Relaxed point defects in Sr4Ti3Nb2O15 (R-3m)

Each is one defect in a periodic cell, named by the atoms that it adds and removes. Nearby atoms may have rearranged, and its site needn't be the most stable one. Unless it was free, the lattice is the bulk crystal's, which may come from another functional.

One Nb vacancy (Nb5O45Sr12Ti9, charge -5), loosely relaxed in r2SCAN:
71
Lattice="0 -9.6141 0 -8.3261 -4.8071 0 0 3.2047 -11.3637" pbc="T T T"
Ti -0.001 3.193 -11.358
Sr -5.564 -9.624 -10.281
O -5.501 -4.795 -10.251
Sr -2.762 -4.818 -10.277
Sr -0.002 0.014 -10.28
O -8.308 -9.593 -10.247
O -6.935 -7.18 -10.234
O -4.149 -7.191 -10.241
O -1.377 -7.207 -10.188
O -6.949 -2.429 -10.203
O -4.182 -2.356 -10.232
O -1.399 -2.401 -10.243
O -2.783 0.013 -10.246
Ti -8.325 -7.974 -9.149
Ti -2.801 -8.029 -9.121
Ti -5.523 -3.223 -9.123
O -6.885 -8.78 -8.082
O -4.156 -8.815 -8.08
O -2.83 -6.381 -8.062
O -6.928 -4.098 -8.077
O -4.147 -3.972 -8.081
O -1.416 -4.015 -8.082
O -5.545 -1.577 -8.059
O -0.027 -1.619 -8.082
O -1.374 0.753 -8.068
Sr -5.544 -6.41 -8.034
Sr -2.777 -1.601 -8.031
Sr -0.006 -6.429 -7.716
Nb -5.63 -9.65 -6.816
Nb -8.322 -4.75 -6.802
Nb -2.7 -4.841 -6.812
O -6.924 -10.371 -5.763
O -1.428 -5.61 -5.763
O -8.302 -3.258 -5.764
O -4.138 -10.391 -5.686
O -5.479 -8.007 -5.667
O -6.959 -5.691 -5.683
O -4.211 -5.555 -5.691
O -2.814 -3.2 -5.667
O -1.379 -0.857 -5.682
Nb -5.533 -6.41 -4.547
Nb -2.79 -1.598 -4.543
Sr -5.907 -9.817 -3.547
Sr -2.417 -5.008 -3.545
Sr 0.001 0.388 -3.532
O -2.7 -9.635 -3.319
O -6.87 -7.233 -3.291
O -4.146 -7.118 -3.305
O -5.618 -4.831 -3.317
O -1.451 -2.427 -3.295
O -4.172 -2.309 -3.295
O -6.917 -12.034 -3.15
O -8.324 -9.568 -3.155
O -1.403 -7.222 -3.136
Ti -2.751 -8.006 -2.305
Ti -5.575 -3.205 -2.31
Ti 0 -3.201 -2.315
Sr -8.321 -11.219 -1.183
O -6.934 -8.773 -1.053
O -4.189 -8.837 -1.127
Sr -5.559 -6.403 -1.112
O -4.137 -4.011 -1.113
O -1.393 -3.98 -1.061
Sr -2.769 -1.596 -1.112
O -0.011 -1.587 -1.068
O -5.533 -11.237 -1.043
O -1.424 -8.844 -1.037
O -2.822 -6.43 -1.043
O -6.902 -4.045 -1.044
Ti -5.543 -9.608 -0.072
Ti -2.785 -4.802 -0.07

One interstitial O atom (Nb6O46Sr12Ti9, charge -2), loosely relaxed in r2SCAN:
73
Lattice="0 -9.6141 0 -8.3261 -4.8071 0 0 3.2047 -11.3637" pbc="T T T"
Ti -5.549 -6.341 -11.306
Ti -2.871 -1.63 -11.311
O -5.326 -4.735 -10.412
Sr -0.101 0.001 -10.379
O -8.246 -9.596 -10.253
Sr -5.58 -9.61 -10.259
O -1.474 -7.087 -10.289
O -1.393 -2.436 -10.279
O -4.21 -7.276 -10.208
O -6.971 -7.117 -10.224
Sr -2.815 -4.758 -10.237
O -4.174 -2.305 -10.214
O -2.686 0.027 -10.242
O -7.029 -2.504 -10.107
Ti -2.794 -7.994 -9.089
Ti -0.027 -3.076 -9.059
Ti -5.819 -3.277 -8.858
O -6.852 -4.878 -8.541
O -2.815 -6.354 -8.053
Sr -0.185 -6.22 -8.118
O -1.478 -4.012 -8.094
O -5.388 -1.447 -8.126
O -1.232 0.91 -8.079
O -6.903 -8.777 -8.006
O -4.086 -8.803 -7.986
O -4.224 -4.01 -7.957
O -0.232 -1.634 -7.973
Sr -2.782 -1.53 -7.999
Sr -5.405 -6.6 -7.884
O -6.982 -3.024 -7.281
Nb -8.093 -4.63 -6.969
Nb -5.604 -9.697 -6.794
Nb -2.825 -4.733 -6.799
O -6.818 -5.601 -5.783
O -1.278 -5.593 -5.799
O -4.096 -0.799 -5.703
O -1.289 -0.829 -5.723
O -6.858 -10.477 -5.595
O -5.52 -8.036 -5.631
O -4.026 -5.696 -5.588
O -2.774 -3.219 -5.616
O -0.166 -8.17 -5.36
Nb -2.634 -1.462 -4.597
Nb -0.093 -6.46 -4.545
Nb -5.568 -6.412 -4.513
O -8.19 -9.57 -3.368
Sr -5.571 -9.626 -3.355
O -2.597 -9.544 -3.381
O -5.461 -4.788 -3.352
Sr -2.827 -4.697 -3.351
O -6.983 -7.055 -3.326
O -1.495 -6.901 -3.252
Sr -8.253 -4.806 -3.304
O -1.459 -2.42 -3.282
O -4.192 -2.24 -3.286
O -7.058 -12.057 -3.211
O -4.275 -7.288 -3.233
Ti -0.029 -3.245 -2.274
Ti -5.525 -3.11 -2.281
Ti -2.815 -7.978 -2.22
O -4.046 -9.006 -1.174
O -6.855 -8.751 -1.161
O -1.274 -8.703 -1.183
O -1.328 -4.103 -1.172
O -5.634 -11.261 -1.063
Sr -8.323 -11.181 -1.072
O -6.849 -4.136 -1.06
O -4.091 -3.946 -1.143
Sr -2.775 -1.607 -1.087
O -0.064 -1.616 -1.077
O -2.912 -6.465 -1.037
Sr -5.598 -6.375 -1.037
Ti -0.015 -9.566 -0.008

One interstitial O atom (Nb6O46Sr12Ti9, charge -1, atomic moments summing to 0.9 μB), loosely relaxed in r2SCAN:
73
Lattice="0 -9.6141 0 -8.3261 -4.8071 0 0 3.2047 -11.3637" pbc="T T T"
Ti -5.554 -6.337 -11.312
Ti -2.856 -1.617 -11.323
O -5.327 -4.718 -10.39
Sr -0.104 0.025 -10.358
Sr -5.575 -9.581 -10.268
O -1.449 -7.102 -10.28
O -1.402 -2.439 -10.267
O -8.238 -9.585 -10.247
O -4.201 -7.265 -10.217
O -6.966 -7.072 -10.195
Sr -2.789 -4.768 -10.244
O -4.189 -2.32 -10.218
O -2.691 0.018 -10.229
O -7.007 -2.483 -10.126
Ti -2.796 -7.979 -9.084
Ti -0.027 -3.09 -9.062
Ti -5.679 -3.214 -8.991
O -6.869 -4.741 -8.485
O -5.404 -1.443 -8.155
O -2.807 -6.351 -8.063
Sr -0.135 -6.253 -8.091
O -1.439 -4.03 -8.08
O -1.233 0.92 -8.059
O -6.891 -8.764 -8.019
O -4.088 -8.792 -7.98
O -4.169 -3.985 -7.995
O -0.224 -1.628 -7.962
Sr -2.788 -1.538 -7.998
Sr -5.422 -6.56 -7.9
O -6.871 -3.181 -7.298
Nb -8.194 -4.697 -6.897
Nb -5.598 -9.665 -6.806
Nb -2.81 -4.742 -6.803
O -6.848 -5.629 -5.772
O -1.3 -5.605 -5.777
O -6.889 -10.544 -5.69
O -4.117 -0.814 -5.702
O -1.318 -0.848 -5.709
O -5.551 -8.061 -5.62
O -4.063 -5.7 -5.629
O -2.784 -3.234 -5.605
O -0.17 -8.167 -5.393
Nb -2.685 -1.487 -4.568
Nb -5.563 -6.409 -4.509
Nb -0.088 -6.446 -4.535
O -8.183 -9.584 -3.372
O -2.611 -9.565 -3.362
Sr -5.573 -9.612 -3.349
O -6.985 -7.06 -3.32
O -1.483 -6.935 -3.251
Sr -8.277 -4.808 -3.302
O -5.457 -4.793 -3.347
Sr -2.824 -4.716 -3.336
O -1.466 -2.437 -3.28
O -4.196 -2.245 -3.28
O -7.049 -12.062 -3.232
O -4.268 -7.285 -3.249
Ti -0.03 -3.227 -2.271
Ti -5.543 -3.118 -2.268
Ti -2.814 -7.979 -2.22
O -4.063 -8.982 -1.164
O -1.29 -8.701 -1.164
O -1.33 -4.104 -1.159
Sr -8.325 -11.18 -1.062
O -5.649 -11.241 -1.063
O -6.866 -8.742 -1.148
Sr -5.597 -6.375 -1.06
O -2.91 -6.448 -1.051
O -6.855 -4.125 -1.072
O -4.098 -3.934 -1.127
Sr -2.781 -1.595 -1.08
O -0.068 -1.612 -1.084
Ti -0.015 -9.561 -0.005

One interstitial Ti atom (Nb6O45Sr12Ti10, charge +4), loosely relaxed in r2SCAN:
73
Lattice="0 -9.6141 0 -8.3261 -4.8071 0 0 3.2047 -11.3637" pbc="T T T"
Sr -5.559 -9.575 -10.359
Sr -2.758 -4.847 -10.36
O -5.488 -4.753 -10.251
O -0.028 -4.764 -10.262
Sr -0.012 -0.029 -10.324
O -6.969 -7.171 -10.206
O -4.178 -7.243 -10.249
O -1.418 -7.149 -10.201
O -1.393 -2.381 -10.207
O -2.68 0.031 -10.23
O -6.961 -2.359 -10.102
O -4.167 -2.309 -10.126
Ti -5.536 -3.21 -9.282
Ti -2.805 -8.051 -9.199
Ti -0.021 -3.235 -9.213
Sr -5.574 -6.565 -8.171
O -4.198 -9.059 -8.111
O -6.923 -8.962 -8.081
Sr -0.038 -6.393 -8.079
O -1.515 -4.094 -8.097
Sr -2.801 -1.671 -8.051
O -3.001 -6.41 -7.958
O -1.297 0.902 -8.003
O -6.755 -4.274 -7.95
O -0.09 -1.635 -7.886
O -4.308 -3.891 -7.813
O -5.757 -1.913 -7.498
Nb -5.576 -9.605 -6.822
Nb -2.71 -4.893 -6.84
Nb -0.181 -0.075 -6.821
Ti -5.77 -3.714 -6.473
O -5.429 -7.788 -5.92
O -7.785 -3.002 -5.94
O -2.595 -3.079 -5.769
O -4.182 -10.355 -5.575
O -1.5 -5.752 -5.637
O -6.837 -5.254 -5.641
O -4.413 -5 -5.626
O -1.345 -0.543 -5.45
O -6.949 -10.059 -5.441
Nb -8.237 -11.225 -4.567
Nb -5.535 -6.466 -4.554
Nb -2.811 -1.654 -4.545
O -4.084 -7.107 -3.459
O -6.889 -7.252 -3.442
O -1.279 -7.328 -3.382
Sr -2.748 -4.829 -3.37
O -6.901 -12.003 -3.349
Sr -5.512 -9.659 -3.343
Sr -8.303 -4.857 -3.312
O -0.099 -4.877 -3.252
O -4.102 -2.508 -3.35
O -1.367 -2.336 -3.273
O -2.861 -9.66 -3.226
O -5.612 -4.873 -3.206
Ti -2.71 -8.058 -2.349
Ti -5.547 -3.287 -2.269
Ti -0.033 -3.254 -2.31
Sr -5.532 -6.445 -1.162
Sr -8.318 -11.244 -1.133
O -5.534 -11.178 -1.148
O -6.934 -8.794 -1.13
O -1.393 -8.825 -1.118
O -4.19 -8.733 -1.132
O -8.24 -6.393 -1.091
O -2.754 -6.371 -1.133
O -6.938 -3.957 -1.06
O -4.159 -3.988 -1.067
O -1.379 -3.957 -1.095
Sr -2.779 -1.624 -1.121
Ti -5.537 -9.617 -0.119
Ti -2.747 -4.812 -0.07
Ti -0.023 -0.017 -0.053

One interstitial Nb atom (Nb7O45Sr12Ti9, charge +5), loosely relaxed in r2SCAN:
73
Lattice="0 -9.6141 0 -8.3261 -4.8071 0 0 3.2047 -11.3637" pbc="T T T"
Sr -2.765 -4.828 -10.378
Sr -5.545 -9.593 -10.331
Sr -0.028 0.004 -10.303
O -4.186 -7.268 -10.225
O -6.942 -7.213 -10.215
O -1.435 -7.145 -10.218
O -5.497 -4.819 -10.195
O -0.011 -4.793 -10.24
O -6.978 -2.452 -10.182
O -4.164 -2.355 -10.193
O -1.365 -2.398 -10.235
O -2.689 0.022 -10.209
Ti -5.556 -3.207 -9.292
Ti -2.769 -8.016 -9.179
Ti 0.001 -3.192 -9.246
Sr -5.571 -6.455 -8.09
Sr -0.039 -6.35 -8.099
Sr -2.722 -1.593 -8.09
O -4.096 -9.063 -8.011
O -6.861 -8.841 -8.032
O -3.037 -6.344 -7.996
O -1.459 -4.057 -8.05
O -0.026 -1.521 -8.033
O -1.198 0.996 -8.006
O -6.634 -4.184 -7.8
O -4.16 -3.644 -7.798
O -5.864 -1.778 -7.806
Nb -2.686 -4.844 -6.854
Nb -5.559 -9.502 -6.838
Nb -0.102 -0.062 -6.828
Nb -5.562 -3.196 -6.309
O -1.462 -5.909 -5.76
O -7.532 -3.169 -5.751
O -4.489 -1.531 -5.784
O -5.236 -7.943 -5.738
O -4.618 -4.918 -5.75
O -1.608 -0.551 -5.73
O -6.955 -10.156 -5.53
O -7.173 -5.818 -5.542
O -2.471 -3.322 -5.525
Nb -8.304 -11.106 -4.512
Nb -5.669 -6.431 -4.514
Nb -2.7 -1.703 -4.507
O -2.982 -9.628 -3.4
O -1.276 -7.367 -3.402
O -4.071 -7.026 -3.398
O -6.884 -11.905 -3.292
Sr -5.541 -9.64 -3.331
O -6.803 -7.353 -3.298
Sr -8.324 -4.773 -3.329
O -5.691 -4.839 -3.283
Sr -2.803 -4.811 -3.321
O -0.172 -4.839 -3.318
O -4.076 -2.516 -3.298
O -1.312 -2.212 -3.306
Ti -2.788 -8.019 -2.421
Ti -5.568 -3.21 -2.272
Ti -8.323 -8.004 -2.173
O -1.411 -8.888 -1.163
O -5.491 -11.213 -1.109
O -6.987 -8.878 -1.107
O -4.206 -8.751 -1.142
O -8.234 -6.422 -1.11
Sr -5.53 -6.402 -1.137
O -2.697 -6.392 -1.131
Sr -0.013 -6.424 -1.133
O -6.959 -3.962 -1.073
O -4.178 -4.045 -1.086
O -1.416 -3.923 -1.138
Sr -2.787 -1.593 -1.108
Ti -5.512 -9.633 -0.072
Ti -0.039 -9.583 -0.069
Ti -2.785 -4.817 -0.075

O in place of one Sr atom (Nb6O46Sr11Ti9, charge -2), loosely relaxed in r2SCAN:
72
Lattice="0 -9.6141 0 -8.3261 -4.8071 0 0 3.2047 -11.3637" pbc="T T T"
Ti -0.033 -6.39 -11.315
O -1.327 -7.428 -10.42
Sr -5.58 -9.626 -10.316
Sr -8.298 -4.793 -10.308
O -5.628 -4.786 -10.301
Sr -2.78 -4.763 -10.325
O -0.134 -4.778 -10.289
O -6.804 -2.337 -10.294
O -1.27 -2.256 -10.272
O -2.895 0.041 -10.285
O -6.827 -7.304 -10.238
O -4.041 -2.498 -10.159
O -4.041 -7.033 -10.095
Ti -2.759 -8.014 -9.137
Ti -5.593 -3.18 -9.149
Ti -0.057 -3.21 -9.08
O -4.23 -8.977 -8.154
O -2.004 -6.267 -8.221
O -6.939 -8.889 -8.066
Sr -5.639 -6.425 -8.061
O -4.155 -4.325 -8.095
O -6.915 -4.076 -8.067
O -1.517 -3.763 -8.074
O -1.403 0.609 -8.108
O -8.213 -6.407 -8.027
Sr -2.779 -1.559 -8.027
O -5.414 -1.725 -7.926
O -3.08 -6.867 -7.403
Nb -5.616 -9.662 -6.925
Nb -2.745 -4.813 -6.878
Nb 0.001 0.103 -6.888
O -5.393 -7.932 -5.833
O -2.747 -3.152 -5.804
O -6.956 -5.638 -5.674
O -1.369 -0.749 -5.667
O -4.172 -10.381 -5.636
O -8.232 -3.222 -5.614
O -6.873 -10.254 -5.504
O -1.442 -5.55 -5.535
O -4.149 -5.375 -5.489
Nb -8.314 -11.167 -4.609
Nb -5.528 -6.401 -4.634
Nb -2.787 -1.591 -4.601
Sr -5.508 -9.629 -3.372
O -6.802 -7.398 -3.373
Sr -2.752 -4.798 -3.357
O -1.31 -2.325 -3.36
Sr -0.005 0.018 -3.393
O -6.861 -11.887 -3.276
O -2.854 -9.66 -3.303
O -1.276 -7.314 -3.306
O -4.104 -7.118 -3.308
O -5.73 -4.871 -3.253
O -4.041 -2.536 -3.33
O -0.123 -4.881 -3.241
Ti -8.294 -7.975 -2.324
Ti -2.748 -8.003 -2.303
Ti -5.579 -3.229 -2.288
O -8.117 -6.409 -1.208
Sr -8.312 -11.219 -1.116
O -5.33 -11.229 -1.071
O -6.945 -8.943 -1.128
O -1.391 -8.922 -1.143
O -4.154 -8.738 -1.101
Sr -5.533 -6.417 -1.131
O -2.627 -6.412 -1.107
O -4.201 -4.156 -1.111
O -6.957 -3.867 -1.085
O -1.427 -3.875 -1.108
Sr -2.754 -1.591 -1.143
Ti -5.56 -9.609 -0.023
Ti -2.754 -4.774 -0.034

O in place of one Sr atom (Nb6O46Sr11Ti9, charge -4), loosely relaxed in r2SCAN:
72
Lattice="0 -9.6141 0 -8.3261 -4.8071 0 0 3.2047 -11.3637" pbc="T T T"
Ti -0.047 3.151 -11.309
O -1.381 -7.335 -10.363
Sr -5.623 -9.622 -10.285
O -6.908 -7.308 -10.281
Sr -2.765 -4.854 -10.311
O -0.098 -4.767 -10.315
O -4.077 -2.61 -10.322
O -6.825 -2.362 -10.34
O -1.332 -2.303 -10.282
O -2.944 -0.047 -10.251
Sr -0.012 0.006 -10.305
O -4.134 -7.159 -10.249
O -5.669 -4.85 -10.24
Ti -2.887 -8.102 -9.056
Ti -5.552 -3.166 -9.112
Ti -0.021 -3.21 -9.14
O -5.288 -1.558 -8.191
O -6.897 -8.78 -8.07
O -4.211 -8.814 -8.057
O -8.254 -6.398 -8.085
O -4.169 -4.094 -8.068
O -1.492 -3.9 -8.076
O -1.406 0.658 -8.124
Sr -5.592 -6.468 -8.039
O -2.799 -6.424 -8.049
O -6.918 -4.048 -8.034
Sr -2.79 -1.601 -8.029
Nb -2.726 -4.881 -6.913
Nb 0 0.117 -6.886
Nb -5.927 -9.824 -6.761
O -7.31 -11.207 -6.652
O -5.39 -7.941 -5.869
O -1.514 -0.833 -5.832
O -7.035 -5.714 -5.686
O -4.21 -5.499 -5.684
O -2.789 -3.225 -5.702
O -4.359 -10.506 -5.633
O -1.492 -5.614 -5.56
O -0.085 1.389 -5.464
O -6.936 -9.579 -5.042
Nb -8.151 -11.116 -4.82
Nb -5.564 -6.502 -4.666
Nb -2.817 -1.607 -4.643
Sr -2.8 -4.829 -3.459
O -6.858 -11.853 -3.436
O -2.854 -9.638 -3.351
O -4.123 -7.116 -3.352
Sr -8.316 -4.818 -3.37
O -1.329 -2.277 -3.383
O -6.834 -7.334 -3.332
O -1.265 -7.303 -3.342
O -5.678 -4.833 -3.345
O -4.036 -2.507 -3.285
Sr -5.415 -9.609 -3.227
O -0.273 -4.876 -3.215
Ti -2.656 -7.961 -2.373
Ti -0.031 -3.253 -2.358
Ti -5.588 -3.244 -2.333
Sr -8.299 -11.227 -1.163
O -5.437 -11.203 -1.153
O -8.194 -6.367 -1.172
O -2.616 -6.372 -1.195
O -6.994 -3.856 -1.185
O -7.006 -8.899 -1.128
O -1.443 -8.891 -1.145
O -4.212 -8.705 -1.097
Sr -5.568 -6.428 -1.149
O -4.254 -4.13 -1.122
O -1.47 -3.808 -1.087
Sr -2.785 -1.591 -1.134
Ti -2.797 -4.812 -0.056
Ti -5.547 -9.594 -0.019

O in place of one Ti atom (Nb6O46Sr12Ti8, charge -2), loosely relaxed in r2SCAN:
72
Lattice="0 -9.6141 0 -8.3261 -4.8071 0 0 3.2047 -11.3637" pbc="T T T"
Ti -8.294 -11.171 -11.348
Ti -5.452 -6.343 -11.345
Ti -2.777 -1.583 -11.32
O -8.237 -9.696 -10.363
O -1.52 -7.136 -10.312
O -7.25 -6.843 -10.253
O -5.376 -4.787 -10.32
O -1.667 -2.509 -10.336
O -4.33 -2.263 -10.282
O -2.724 0.037 -10.284
Sr -0.065 0.159 -10.319
Sr -5.578 -9.601 -10.226
Sr -2.644 -4.755 -10.21
O -7.052 -2.523 -10.208
O -4.366 -7.337 -10.15
Ti -5.528 -3.159 -9.067
Ti -2.716 -7.97 -9.04
O -7.677 -7.143 -8.874
O -0.296 -1.359 -8.4
Sr -8.255 -10.898 -8.082
O -2.879 -6.376 -8.119
Sr -2.711 -1.688 -8.088
O -6.638 -8.957 -8.016
Sr -5.437 -6.366 -7.974
O -6.862 -4.19 -8.045
O -4.101 -3.963 -8.036
O -5.617 -1.677 -8.034
O -1.223 0.987 -8.032
O -3.97 -8.973 -7.948
O -1.445 -4.063 -7.931
Nb -5.444 -9.598 -6.778
Nb -2.701 -4.771 -6.786
Nb -8.251 -4.736 -6.79
O -6.957 -5.91 -5.904
O -1.345 -5.864 -5.826
O -4.204 -5.809 -5.761
O -4.096 -1.162 -5.84
O -1.38 -0.978 -5.849
O -6.884 -10.578 -5.675
O -5.475 -8.224 -5.461
O -8.247 -3.413 -5.465
O -2.774 -3.445 -5.411
Nb -2.745 -1.568 -4.566
Nb -8.29 -11.159 -4.522
Nb -5.544 -6.379 -4.536
O -2.721 -9.561 -3.501
O -5.553 -4.746 -3.5
O -8.305 -9.572 -3.447
Sr -5.563 -9.584 -3.304
O -7.033 -7.075 -3.323
O -1.496 -7.051 -3.321
Sr -8.312 -4.792 -3.283
Sr -2.785 -4.782 -3.287
O -1.499 -2.418 -3.26
O -4.261 -2.181 -3.254
O -7.106 -12.029 -3.195
O -4.328 -7.237 -3.23
Ti -2.738 -7.948 -2.269
Ti -0.001 -3.166 -2.242
Ti -5.555 -3.13 -2.223
O -4.116 -9.048 -1.167
O -6.895 -8.8 -1.178
O -1.365 -8.792 -1.229
O -6.901 -4.216 -1.194
O -1.381 -4.142 -1.187
O -4.178 -3.977 -1.249
O -2.961 -6.492 -1.117
Sr -5.558 -6.377 -1.061
O -0.128 -1.686 -1.114
Sr -2.759 -1.618 -1.077
O -5.754 -11.301 -0.977
Sr -0.045 -6.371 -0.911

O in place of one Ti atom (Nb6O46Sr12Ti8, charge -4), loosely relaxed in r2SCAN:
72
Lattice="0 -9.6141 0 -8.3261 -4.8071 0 0 3.2047 -11.3637" pbc="T T T"
Ti -2.819 -1.601 -11.328
O -6.372 -2.102 -10.504
Sr -0.056 0.064 -10.397
Sr -5.581 -9.453 -10.334
O -1.598 -7.352 -10.313
O -6.906 -7.252 -10.27
Sr -2.639 -4.932 -10.316
O -5.793 -4.747 -10.347
O -1.296 -2.181 -10.253
O -3 -0.035 -10.251
O -4.228 -7.057 -10.199
O -0.172 -4.653 -10.196
O -3.93 -2.647 -10.234
O -7.342 -2.671 -9.613
Ti -8.311 -8.029 -9.159
Ti -2.683 -8.001 -9.093
Ti -5.527 -3.236 -9.111
O -4.143 -4.241 -8.23
O -1.288 0.688 -8.193
O -6.908 -8.915 -8.15
Sr -5.522 -6.452 -8.074
Sr -2.69 -1.577 -8.059
O -4.203 -8.817 -8.005
O -2.68 -6.436 -7.978
O -1.459 -3.931 -7.998
O -5.355 -1.654 -7.991
O -8.227 -6.415 -7.921
Sr -0.13 -6.219 -7.941
O -6.714 -4.205 -7.762
Nb -5.535 -9.64 -6.849
Nb -8.248 -4.811 -6.798
Nb -2.842 -4.748 -6.814
O -5.673 -7.875 -5.865
O -0.149 -7.841 -5.92
O -2.962 -3.062 -5.854
O -7.145 -10.277 -5.836
O -4.411 -5.465 -5.805
O -1.626 -0.682 -5.848
O -1.605 -5.539 -5.568
O -4.391 -10.343 -5.48
O -7.273 -5.547 -5.289
Nb -8.311 -11.238 -4.551
Nb -5.603 -6.423 -4.559
Nb -2.745 -1.552 -4.536
O -6.792 -11.862 -3.541
O -4.105 -7.073 -3.491
O -1.264 -2.268 -3.482
O -1.255 -7.411 -3.375
O -0.203 -4.909 -3.351
O -2.952 -9.665 -3.308
Sr -5.527 -9.636 -3.313
O -6.772 -7.467 -3.328
O -5.649 -4.871 -3.262
Sr -2.784 -4.812 -3.335
O -3.963 -2.578 -3.331
Sr -8.289 -4.807 -3.006
Ti -8.309 -8.034 -2.252
Ti -2.747 -7.999 -2.258
Ti -5.526 -3.217 -2.244
O -6.96 -13.252 -1.273
O -5.296 -11.148 -1.184
O -7.074 -9.075 -1.179
O -1.618 -8.857 -1.19
O -4.321 -8.606 -1.175
O -8.137 -6.569 -1.221
Sr -5.559 -6.41 -1.156
O -2.659 -6.351 -1.233
O -1.524 -3.862 -1.194
O -4.284 -4.136 -1.071
Sr -2.68 -1.557 -1.079
Sr -0.062 -6.49 -1.043
Ti -5.551 -9.574 -0.022

O in place of one Ti atom (Nb6O46Sr12Ti8, charge -1, atomic moments summing to 0.9 μB), loosely relaxed in r2SCAN:
72
Lattice="0 -9.6141 0 -8.3261 -4.8071 0 0 3.2047 -11.3637" pbc="T T T"
Ti -8.304 -11.158 -11.35
Ti -2.777 -1.583 -11.331
O -8.251 -9.676 -10.374
O -1.508 -7.154 -10.312
O -5.44 -4.825 -10.319
O -1.623 -2.478 -10.34
O -4.309 -2.32 -10.271
O -2.741 0.031 -10.29
Sr -0.062 0.188 -10.34
Sr -5.56 -9.63 -10.233
Sr -2.637 -4.723 -10.205
O -7.042 -2.505 -10.205
O -4.351 -7.332 -10.148
O -7.303 -6.921 -10.117
Ti -2.731 -7.966 -9.054
Ti -5.551 -3.181 -9.054
O -7.722 -7.144 -8.833
O -0.316 -1.441 -8.454
Sr -8.263 -10.885 -8.096
O -6.63 -8.967 -8.059
O -2.846 -6.387 -8.106
O -6.9 -4.266 -8.076
Sr -2.784 -1.688 -8.079
O -3.972 -8.977 -7.954
O -4.118 -4.007 -8.028
O -5.613 -1.701 -8.017
O -1.226 0.934 -8.046
Sr -5.376 -6.353 -7.945
O -1.445 -4.034 -7.939
Nb -5.455 -9.589 -6.791
Nb -2.681 -4.757 -6.789
Nb -8.292 -4.715 -6.748
O -6.952 -5.893 -5.891
O -1.396 -0.97 -5.879
O -1.338 -5.859 -5.825
O -4.102 -1.14 -5.83
O -6.88 -10.55 -5.679
O -4.189 -5.788 -5.742
O -5.47 -8.203 -5.485
O -8.229 -3.402 -5.46
O -2.769 -3.435 -5.409
Nb -8.283 -11.13 -4.523
Nb -5.548 -6.366 -4.536
Nb -2.76 -1.565 -4.549
O -8.308 -9.554 -3.458
O -2.718 -9.541 -3.518
O -5.569 -4.732 -3.498
Sr -5.559 -9.565 -3.326
O -6.994 -7.105 -3.292
O -1.466 -7.032 -3.305
Sr -8.308 -4.799 -3.273
Sr -2.807 -4.773 -3.286
O -1.458 -2.375 -3.275
O -7.083 -11.992 -3.201
O -4.303 -7.212 -3.234
O -4.232 -2.179 -3.235
Ti -2.724 -7.934 -2.295
Ti -8.325 -7.966 -2.246
Ti -5.566 -3.133 -2.221
O -4.111 -9.045 -1.185
O -1.368 -8.809 -1.236
O -6.907 -4.201 -1.198
O -1.407 -4.118 -1.207
O -4.199 -3.993 -1.232
O -6.93 -8.853 -1.133
O -2.933 -6.499 -1.103
Sr -5.553 -6.375 -1.064
O -0.1 -1.688 -1.107
Sr -2.741 -1.627 -1.087
Sr -0.055 -6.369 -0.962
O -5.761 -11.309 -0.946
Ti -5.415 -9.557 -0.032

O in place of one Nb atom (Nb5O46Sr12Ti9, charge -1), loosely relaxed in r2SCAN:
72
Lattice="0 -9.6141 0 -8.3261 -4.8071 0 0 3.2047 -11.3637" pbc="T T T"
Ti -5.615 -6.468 -11.348
Ti -8.315 -1.659 -11.332
O -4.189 -2.471 -10.397
Sr -5.504 -9.623 -10.255
O -6.976 -7.23 -10.296
O -4.18 -7.205 -10.282
O -1.437 -7.217 -10.345
Sr -0.012 0.009 -10.253
Sr -2.782 -4.815 -10.204
O -0.082 -4.812 -10.192
O -7.011 -2.421 -10.183
O -1.404 -2.391 -10.246
O -5.652 -4.838 -10.13
O -2.803 -0.043 -10.135
Ti -2.787 -8.038 -9.068
Ti -5.56 -3.257 -9.066
Ti -0.025 -3.303 -9.106
O -6.888 -8.764 -8.116
O -4.168 -8.685 -8.069
O -2.787 -6.296 -8.114
O -4.133 -3.921 -8.109
O -5.448 -1.497 -8.146
Sr -5.502 -6.438 -8.005
O -8.312 -6.338 -8.039
O -1.423 -3.915 -8.046
Sr -2.82 -1.637 -8.015
O -1.323 0.906 -7.974
O -6.955 -3.898 -7.888
Sr -0.009 -6.39 -7.809
Nb -5.589 -9.653 -6.816
Nb -2.742 -4.828 -6.768
Nb 0 -0.109 -6.82
O -6.912 -10.316 -5.777
O -5.511 -7.894 -5.8
O -1.427 -5.545 -5.758
O -2.748 -3.064 -5.763
O -4.117 -10.296 -5.693
O -8.061 -12.648 -5.575
O -6.961 -5.554 -5.599
O -4.214 -5.453 -5.641
O -1.365 -0.643 -5.565
O -0.189 -7.131 -4.528
Nb -5.513 -6.507 -4.512
Nb -2.84 -1.607 -4.504
O -1.315 -7.608 -4.023
Sr -6.001 -9.926 -3.509
Sr -2.592 -4.901 -3.476
O -6.881 -7.315 -3.362
O -4.047 -7.156 -3.381
O -4.276 -2.417 -3.447
Sr -8.288 -4.933 -3.314
O -1.471 -2.404 -3.293
O -2.876 -9.681 -3.18
O -5.602 -4.923 -3.193
O -0.14 -4.881 -3.053
O -7.17 -12.229 -3.034
Ti -5.547 -3.316 -2.251
Ti -0.038 -3.308 -2.257
Ti -2.878 -8.105 -2.146
O -2.58 -6.296 -1.317
O -5.506 -11.103 -1.214
O -1.31 -8.691 -1.223
O -8.249 -6.285 -1.179
Sr -8.321 -11.263 -1.054
O -6.907 -8.725 -1.074
Sr -5.61 -6.444 -1.059
O -4.093 -3.906 -1.138
Sr -2.795 -1.65 -1.063
O -4.126 -8.618 -0.971
O -1.37 -3.812 -0.956
O -6.815 -3.949 -0.925
Ti -2.751 -4.837 -0.014
